Relaxed crystal structures

VO (Pm-3m), relaxed in PBE:
{"group": "Pm-3m", "cell": {"a": 3.917}, "sites": [["V", "3c", 0, 0.5, 0.5], ["O", "3d", 0.5, 0, 0]]}

V3O2N (P4/mmm), relaxed in PBE:
{"group": "P4/mmm", "cell": {"a": 3.895, "c": 3.973}, "sites": [["V", "1c", 0.5, 0.5, 0], ["V", "2e", 0, 0.5, 0.5], ["N", "1b", 0, 0, 0.5], ["O", "2f", 0, 0.5, 0]]}

CrN (Pm-3m), relaxed in PBE:
{"group": "Pm-3m", "cell": {"a": 3.818}, "sites": [["Cr", "3c", 0, 0.5, 0.5], ["N", "3d", 0.5, 0, 0]]}

V3CO3 (Pm-3m), relaxed in PBE:
{"group": "Pm-3m", "cell": {"a": 4.045}, "sites": [["V", "3c", 0, 0.5, 0.5], ["O", "3d", 0.5, 0, 0], ["C", "1b", 0.5, 0.5, 0.5]]}

RuVO4 (Cmmm), relaxed in PBE:
{"group": "Cmmm", "cell": {"a": 6.666, "b": 6.572, "c": 2.799}, "sites": [["V", "2a", 0, 0, 0], ["Ru", "2c", 0.5, 0, 0.5], ["O", "4g", 0.2859, 0, 0], ["O", "4j", 0, 0.1977, 0.5]]}

RhVO4 (Cmmm), relaxed in PBE:
{"group": "Cmmm", "cell": {"a": 6.431, "b": 6.473, "c": 2.959}, "sites": [["V", "2a", 0, 0, 0], ["Rh", "2c", 0.5, 0, 0.5], ["O", "4g", 0.2937, 0, 0], ["O", "4j", 0, 0.1905, 0.5]]}

V3HO3 (Pm-3m), relaxed in PBE:
{"group": "Pm-3m", "cell": {"a": 3.94}, "sites": [["V", "3c", 0, 0.5, 0.5], ["O", "3d", 0.5, 0, 0], ["H", "1b", 0.5, 0.5, 0.5]]}

CrV2O3 (P4/mmm), relaxed in PBE:
{"group": "P4/mmm", "cell": {"a": 3.923, "c": 3.873}, "sites": [["Cr", "1c", 0.5, 0.5, 0], ["V", "2e", 0, 0.5, 0.5], ["O", "1b", 0, 0, 0.5], ["O", "2f", 0, 0.5, 0]]}

CrV2O3 (P4/mmm), no spin, relaxed in PBE:
{"group": "P4/mmm", "cell": {"a": 3.889, "c": 3.887}, "sites": [["Cr", "1c", 0.5, 0.5, 0], ["V", "2e", 0, 0.5, 0.5], ["O", "1b", 0, 0, 0.5], ["O", "2f", 0, 0.5, 0]]}
